Relaxed crystal structures

KGaSiO4 (P31c), relaxed in r2SCAN:
{"group": "P31c", "cell": {"a": 5.176, "c": 8.915}, "sites": [["K", "2a", 0, 0, 0], ["Ga", "2b", "1/3", "2/3", 0.1943], ["Si", "2b", "1/3", "2/3", 0.8092], ["O", "2b", "1/3", "2/3", 0.9903], ["O", "6c", 0.0256, 0.3794, 0.7509]]}

KBe2TaO5 (R3m), relaxed in r2SCAN:
{"group": "R3m", "cell": {"a": 5.528, "c": 21.225}, "sites": [["K", "3a", 0, 0, 0.779], ["K", "3a", 0, 0, 0.2099], ["Ta", "3a", 0, 0, 0.368], ["Ta", "3a", 0, 0, 0.5072], ["Be", "3a", 0, 0, 0.0719], ["Be", "9b", 0.5026, 0.4974, 0.2952], ["O", "3a", 0, 0, -0.0086], ["O", "9b", 0.5052, 0.4948, -0.0137], ["O", "9b", 0.1699, 0.8301, 0.0976], ["O", "9b", 0.4975, 0.5025, 0.2191]]}

K3AlGe2Ta4O17 (C2/m), relaxed in r2SCAN:
{"group": "C2/m", "cell": {"a": 9.754, "b": 5.634, "c": 11.294, "beta": 89.57}, "sites": [["K", "2c", 0, 0, 0.5], ["K", "4i", 0.668, 0, 0.2929], ["Ta", "4i", 0.0043, 0, 0.201], ["Ta", "4i", 0.3347, 0, 0.3976], ["Al", "2b", 0, 0.5, 0], ["Ge", "4e", 0.25, 0.25, 0], ["O", "4i", 0.3321, 0, 0.0795], ["O", "4i", 0.8288, 0, 0.0948], ["O", "8j", 0.0853, 0.2535, 0.0938], ["O", "4i", 0.1646, 0, 0.2993], ["O", "8j", 0.9181, 0.2473, 0.2979], ["O", "2d", 0, 0.5, 0.5], ["O", "4f", 0.25, 0.25, 0.5]]}

K3AlTa4Si2O17 (C2/m), relaxed in r2SCAN:
{"group": "C2/m", "cell": {"a": 9.617, "b": 5.532, "c": 11.293, "beta": 89.49}, "sites": [["K", "2c", 0, 0, 0.5], ["K", "4i", 0.6689, 0, 0.2912], ["Ta", "4i", 0.0043, 0, 0.1963], ["Ta", "4i", 0.3343, 0, 0.3963], ["Al", "2b", 0, 0.5, 0], ["Si", "4e", 0.25, 0.25, 0], ["O", "4i", 0.3255, 0, 0.0746], ["O", "4i", 0.8272, 0, 0.0894], ["O", "8j", 0.0936, 0.2523, 0.0893], ["O", "4i", 0.1644, 0, 0.2981], ["O", "8j", 0.9191, 0.2485, 0.2941], ["O", "2d", 0, 0.5, 0.5], ["O", "4f", 0.25, 0.25, 0.5]]}

K3CoTa4Si2O17 (C2/m), relaxed in r2SCAN:
{"group": "C2/m", "cell": {"a": 9.633, "b": 5.528, "c": 11.26, "beta": 89.65}, "sites": [["K", "2c", 0, 0, 0.5], ["K", "4i", 0.6677, 0, 0.2907], ["Ta", "4i", 0.0023, 0, 0.1956], ["Ta", "4i", 0.3338, 0, 0.396], ["Co", "2b", 0, 0.5, 0], ["Si", "4e", 0.25, 0.25, 0], ["O", "4i", 0.3236, 0, 0.0755], ["O", "4i", 0.8278, 0, 0.0902], ["O", "8j", 0.0953, 0.2527, 0.0886], ["O", "4i", 0.1649, 0, 0.2969], ["O", "8j", 0.9194, 0.2483, 0.294], ["O", "2d", 0, 0.5, 0.5], ["O", "4f", 0.25, 0.25, 0.5]]}

K3Mn4Ta3O17 (P3m1), relaxed in r2SCAN:
{"group": "P3m1", "cell": {"a": 5.593, "c": 11.107}, "sites": [["K", "1c", "2/3", "1/3", 0.285], ["K", "1a", 0, 0, 0.4881], ["K", "1b", "1/3", "2/3", 0.6997], ["Ta", "1b", "1/3", "2/3", 0.3757], ["Ta", "1c", "2/3", "1/3", 0.5871], ["Ta", "1a", 0, 0, 0.7905], ["Mn", "3d", 0.4999, 0.5001, 0.0023], ["Mn", "1a", 0, 0, 0.1953], ["O", "1b", "1/3", "2/3", 0.086], ["O", "3d", 0.831, 0.169, 0.0949], ["O", "3d", 0.1605, 0.8395, 0.2884], ["O", "3d", 0.4991, 0.5009, 0.4927], ["O", "3d", 0.8346, 0.1654, 0.6999], ["O", "3d", 0.1722, 0.8278, 0.9077], ["O", "1c", "2/3", "1/3", 0.9176]]}

K3Ni3GeTa3O17 (P3m1), relaxed in r2SCAN:
{"group": "P3m1", "cell": {"a": 5.565, "c": 11.035}, "sites": [["K", "1c", "2/3", "1/3", 0.283], ["K", "1a", 0, 0, 0.4858], ["K", "1b", "1/3", "2/3", 0.6979], ["Ta", "1b", "1/3", "2/3", 0.3702], ["Ta", "1c", "2/3", "1/3", 0.5847], ["Ta", "1a", 0, 0, 0.7915], ["Ni", "3d", 0.4992, 0.5008, -0.0006], ["Ge", "1a", 0, 0, 0.1874], ["O", "1b", "1/3", "2/3", 0.081], ["O", "3d", 0.8281, 0.1719, 0.092], ["O", "3d", 0.161, 0.839, 0.2824], ["O", "3d", 0.499, 0.501, 0.4899], ["O", "3d", 0.8342, 0.1658, 0.7], ["O", "3d", 0.174, 0.826, 0.9068], ["O", "1c", "2/3", "1/3", 0.918]]}

K3Ni4Ta3O17 (P3m1), relaxed in r2SCAN:
{"group": "P3m1", "cell": {"a": 5.551, "c": 11}, "sites": [["K", "1c", "2/3", "1/3", 0.282], ["K", "1a", 0, 0, 0.4785], ["K", "1b", "1/3", "2/3", 0.6938], ["Ta", "1b", "1/3", "2/3", 0.3631], ["Ta", "1c", "2/3", "1/3", 0.58], ["Ta", "1a", 0, 0, 0.7879], ["Ni", "3d", 0.4988, 0.5012, -0.0019], ["Ni", "1a", 0, 0, 0.1787], ["O", "1b", "1/3", "2/3", 0.08], ["O", "3d", 0.8258, 0.1742, 0.0926], ["O", "3d", 0.1598, 0.8402, 0.2782], ["O", "3d", 0.4985, 0.5015, 0.4861], ["O", "3d", 0.8338, 0.1662, 0.6971], ["O", "3d", 0.1736, 0.8264, 0.9053], ["O", "1c", "2/3", "1/3", 0.9165]]}

K3Ni3Ta3SiO17 (P3m1), relaxed in r2SCAN:
{"group": "P3m1", "cell": {"a": 5.524, "c": 10.938}, "sites": [["K", "1c", "2/3", "1/3", 0.283], ["K", "1a", 0, 0, 0.486], ["K", "1b", "1/3", "2/3", 0.698], ["Ta", "1b", "1/3", "2/3", 0.3654], ["Ta", "1c", "2/3", "1/3", 0.584], ["Ta", "1a", 0, 0, 0.7941], ["Ni", "3d", 0.499, 0.501, 0.0046], ["Si", "1a", 0, 0, 0.1913], ["O", "1b", "1/3", "2/3", 0.0868], ["O", "3d", 0.8342, 0.1658, 0.0976], ["O", "3d", 0.1559, 0.8441, 0.2786], ["O", "3d", 0.4982, 0.5018, 0.4867], ["O", "3d", 0.8339, 0.1661, 0.6998], ["O", "3d", 0.1739, 0.8261, 0.9097], ["O", "1c", "2/3", "1/3", 0.9224]]}

KAl2TaO6 (C2/m), relaxed in r2SCAN:
{"group": "C2/m", "cell": {"a": 20.189, "b": 3.885, "c": 5.612, "beta": 97.87}, "sites": [["K", "4i", 0.5775, 0, 0.7889], ["Ta", "4i", 0.0689, 0, 0.2847], ["Al", "4i", 0.213, 0, 0.3548], ["Al", "4i", 0.2075, 0, 0.855], ["O", "2a", 0, 0, 0], ["O", "2c", 0, 0, 0.5], ["O", "4i", 0.5655, 0, 0.2815], ["O", "4i", 0.1459, 0, 0.0843], ["O", "4i", 0.1446, 0, 0.5605], ["O", "4i", 0.7283, 0, 0.3603], ["O", "4i", 0.7241, 0, 0.8654]]}
